Relaxed structures: I-42d SiO2(001) on I-42m Ag2BaGeS4(001)

2 cells of SiO2(001) on 1 of Ag2BaGeS4(001), with [1-10] along [010]; the film is strained by −1.4% and −1.4% in the plane and +0.8% along its normal. The learned potential PET-MAD placed the film on the substrate, for up to three pairs of terminations. DFT then relaxed up to 6 Å on each side of the interface, with the rest of the substrate held and the rest of the film rigid, and the same atoms of each slab alone.

The interface (12 Ag, 6 Ba, 6 Ge, 40 O, 24 S and 20 Si atoms), relaxed in r2SCAN+rVV10:
108
Lattice="6.8125 0 0 0 6.8125 0 0 0 56" pbc="T T F"
S 1.258 1.415 7.024
S 5.536 5.429 7.011
Ag 6.803 3.42 7.106
Ge 6.805 0.008 8.188
Ba 3.406 3.408 8.45
S 5.498 1.253 9.521
S 1.311 5.57 9.505
Ag 0 3.415 10.21
Ag 3.403 0 10.319
S 2.094 2.119 11.093
S 4.715 4.698 11.094
Ba 0 0 12.323
Ge 3.406 3.406 12.323
S 4.7 2.113 13.574
S 2.113 4.7 13.574
Ag 3.406 0 14.324
Ag 0 3.406 14.324
S 1.293 1.293 15.073
S 5.519 5.519 15.073
Ge 0 0 16.324
Ba 3.406 3.406 16.324
S 5.519 1.293 17.575
S 1.293 5.519 17.575
Ag 3.406 0 18.324
Ag 0 3.406 18.324
S 2.113 2.113 19.073
S 4.7 4.7 19.073
Ba 0 0 20.324
Ge 3.406 3.406 20.324
S 4.7 2.113 21.575
S 2.113 4.7 21.575
Ag 3.406 0 22.325
Ag 0 3.406 22.325
S 1.293 1.293 23.074
S 5.519 5.519 23.074
Ge 0 0 24.325
Ba 3.406 3.406 24.325
S 5.533 1.295 25.588
S 1.328 5.532 25.556
Ag 0.015 3.416 26.128
Ag 3.376 0.089 26.505
S 4.688 4.717 26.997
S 2.081 2.193 27.206
Ge 3.612 3.337 28.343
Ba 0.008 6.709 28.358
S 4.889 2.046 29.497
S 2.601 4.805 29.777
Ag 3.169 0.413 29.922
O 0.854 0.521 30.593
O 1.538 2.8 31.69
Si 2.625 3.954 31.77
Si 0.699 1.421 31.889
O 5.951 1.702 32.306
O 4.096 3.578 32.327
O 2.01 5.133 32.648
O 1.401 0.803 33.217
Si 5.068 2.653 33.264
Si 1.726 6.178 33.824
O 6.145 3.458 34.162
O 4.056 1.888 34.262
O 0.465 5.726 34.709
O 3.06 6.3 34.724
Si 3.548 0.874 35.401
Si 6.736 4.358 35.358
O 1.149 3.721 36.199
O 2.314 1.432 36.279
O 4.787 0.511 36.358
O 5.524 4.722 36.352
Si 1.734 2.61 37.224
Si 5.141 6.016 37.224
O 0.493 2.146 38.143
O 2.977 3.071 38.144
O 3.899 5.552 38.143
O 6.383 6.477 38.144
Si 0.031 0.907 39.064
Si 3.437 4.313 39.064
O 1.27 0.447 39.988
O 5.601 1.37 39.982
O 4.676 3.854 39.988
O 2.195 4.776 39.982
Si 5.141 2.61 40.904
Si 1.734 6.016 40.904
O 3.899 2.146 41.823
O 6.383 3.071 41.823
O 0.493 5.552 41.823
O 2.977 6.477 41.823
Si 3.437 0.907 42.744
Si 0.031 4.313 42.744
O 4.644 0.45 43.702
O 2.196 1.396 43.653
O 1.238 3.857 43.702
O 5.602 4.802 43.653
Si 1.863 2.668 44.586
Si 5.269 6.074 44.586
O 3.202 3.224 45.282
O 6.608 6.63 45.282
O 0.837 2.195 45.742
O 4.243 5.601 45.742
Si 0.347 0.823 46.42
Si 3.753 4.229 46.42
O 1.553 0.038 47.161
O 4.959 3.444 47.161
O 6.018 1.13 47.514
O 2.612 4.536 47.514
Si 4.851 2.084 48.028
Si 1.444 5.491 48.028
O 3.746 1.698 48.982
O 0.34 5.105 48.982

The strained slab of I-42d SiO2(001) alone (40 O and 20 Si atoms), relaxed in r2SCAN+rVV10:
60
Lattice="6.8125 0 0 0 6.8125 0 0 0 32" pbc="T T F"
O 3.758 4.417 6.68
Si 4.266 4.191 8.082
O 4.966 2.767 8.599
O 5.488 5.225 8.667
O 1.244 6.409 8.669
O 3.068 4.417 9.318
Si 6.557 6.171 9.262
Si 2.16 5.611 9.759
O 5.922 0.657 9.919
Si 5.273 2.139 10.008
O 0.603 5.264 10.588
O 3.906 2.078 10.885
O 6.352 2.93 10.936
O 2.904 6.466 10.886
Si 0.029 4.194 11.744
Si 3.389 0.877 11.798
O 5.651 4.859 12.595
O 2.143 1.346 12.706
O 1.286 3.862 12.692
O 4.62 0.445 12.751
Si 1.738 2.605 13.612
Si 5.144 6.012 13.612
O 0.497 2.141 14.531
O 2.98 3.066 14.532
O 3.903 5.547 14.531
O 6.387 6.473 14.532
Si 0.034 0.902 15.452
Si 3.441 4.308 15.452
O 1.274 0.443 16.376
O 5.605 1.365 16.37
O 4.68 3.849 16.376
O 2.199 4.771 16.37
Si 5.144 2.605 17.292
Si 1.738 6.012 17.292
O 3.903 2.141 18.211
O 6.387 3.066 18.212
O 0.497 5.547 18.211
O 2.98 6.473 18.212
Si 3.441 0.902 19.132
Si 0.034 4.308 19.132
O 2.2 1.391 20.041
O 5.606 4.797 20.041
O 4.648 0.445 20.091
O 1.242 3.852 20.091
Si 1.866 2.663 20.974
Si 5.272 6.069 20.974
O 3.205 3.219 21.67
O 6.611 6.626 21.67
O 0.84 2.19 22.13
O 4.246 5.596 22.13
Si 0.35 0.818 22.808
Si 3.757 4.224 22.808
O 1.557 0.033 23.549
O 4.963 3.439 23.549
O 6.022 1.125 23.902
O 2.616 4.531 23.902
Si 4.854 2.079 24.416
Si 1.448 5.486 24.416
O 3.749 1.694 25.37
O 0.343 5.1 25.37
